Relaxed structures: Pm-3m K3OI(100) on P63mc GaN(11-20)

1 cell of K3OI(100) on 1 of GaN(11-20), with [001] along [0001]; the film is strained by +4.8% and −1.4% in the plane and −0.4% along its normal. The learned potential PET-MAD placed the film on the substrate, for up to three pairs of terminations. DFT then relaxed up to 6 Å on each side of the interface, with the rest of the substrate held and the rest of the film rigid, and the same atoms of each slab alone.

The strained slab of Pm-3m K3OI(100) alone (4 I, 12 K and 4 O atoms), relaxed in r2SCAN+rVV10:
20
Lattice="5.1828 0 0 0 5.512 0 0 0 32" pbc="T T F"
K 5.181 1.279 6.789
O 2.589 1.272 7.042
K 2.589 4.039 6.987
I 5.179 4.032 9.545
K 2.586 1.278 9.593
O 2.589 1.275 12.199
K 5.181 1.274 12.199
K 2.586 4.032 12.199
K 2.588 1.275 14.817
I 5.178 4.031 14.817
O 2.589 1.275 17.436
K 5.181 1.274 17.436
K 2.586 4.032 17.436
K 2.588 1.275 20.054
I 5.178 4.031 20.054
K 5.181 1.272 22.629
K 2.593 4.038 22.634
O 2.589 1.275 22.695
I 5.176 4.033 25.091
K 2.589 1.277 25.204

The interface (24 Ga, 4 I, 12 K, 24 N and 4 O atoms), relaxed in r2SCAN+rVV10:
68
Lattice="5.1828 0 0 0 5.512 0 0 0 51.84" pbc="T T F"
N 3.25 0.934 6.737
N 0.658 4.575 6.737
Ga 5.057 0.725 6.965
Ga 2.465 4.783 6.963
N 0.642 1.835 8.324
Ga 2.592 1.857 8.286
N 3.233 3.675 8.324
Ga 5.181 3.653 8.285
N 3.223 0.927 9.913
Ga 5.177 0.911 9.941
N 0.632 4.583 9.913
Ga 2.586 4.6 9.941
N 0.639 1.837 11.508
Ga 2.591 1.837 11.508
Ga 0 3.675 11.508
N 3.23 3.675 11.508
Ga 0 0.919 13.099
N 3.23 0.919 13.099
N 0.639 4.593 13.099
Ga 2.591 4.593 13.099
N 0.639 1.837 14.69
Ga 2.591 1.837 14.69
Ga 0 3.675 14.69
N 3.23 3.675 14.69
Ga 0 0.919 16.282
N 3.23 0.919 16.282
N 0.639 4.593 16.282
Ga 2.591 4.593 16.282
N 0.639 1.837 17.873
Ga 2.591 1.837 17.873
Ga 0 3.675 17.873
N 3.23 3.675 17.873
N 0.645 4.601 19.449
Ga 0.001 0.923 19.463
N 3.232 0.921 19.468
Ga 2.596 4.596 19.462
Ga 0 3.67 21.006
N 0.638 1.834 21.051
Ga 2.592 1.841 21.055
N 3.231 3.681 21.051
N 0.651 4.605 22.616
Ga 0.012 0.907 22.682
N 3.244 0.914 22.664
Ga 2.597 4.602 22.679
Ga 5.034 3.474 23.918
Ga 2.527 1.948 24.132
N 0.677 1.847 24.222
N 3.239 3.687 24.233
K 1.194 3.974 26.743
I 3.491 1.117 26.806
K 0.988 1.179 29.265
O 1.032 3.934 29.257
K 3.629 3.905 29.254
I 3.619 1.179 31.864
K 1.029 3.935 31.864
K 1.026 1.179 34.482
O 1.029 3.935 34.482
K 3.621 3.934 34.482
I 3.619 1.179 37.1
K 1.029 3.935 37.1
K 1.026 1.179 39.719
O 1.029 3.935 39.719
K 3.621 3.934 39.719
K 1.026 3.939 42.312
I 3.616 1.176 42.368
K 1.03 1.191 44.928
O 1.03 3.93 44.888
K 3.626 3.939 45.121

The strained slab of Pm-3m K3OI(100) alone (4 I, 12 K and 4 O atoms), relaxed in r2SCAN+rVV10:
20
Lattice="5.1828 0 0 0 5.512 0 0 0 32" pbc="T T F"
K 1.059 3.938 6.82
I 3.649 1.182 6.863
K 1.058 1.182 9.347
O 1.059 3.938 9.313
K 3.651 3.937 9.358
I 3.649 1.18 11.938
K 1.059 3.937 11.939
K 1.056 1.181 14.557
O 1.059 3.937 14.557
K 3.651 3.936 14.557
I 3.649 1.18 17.175
K 1.059 3.937 17.175
K 1.056 1.181 19.794
O 1.059 3.937 19.794
K 3.651 3.936 19.794
I 3.646 1.177 22.443
K 1.056 3.941 22.387
K 1.06 1.193 25.003
O 1.059 3.931 24.963
K 3.656 3.94 25.196
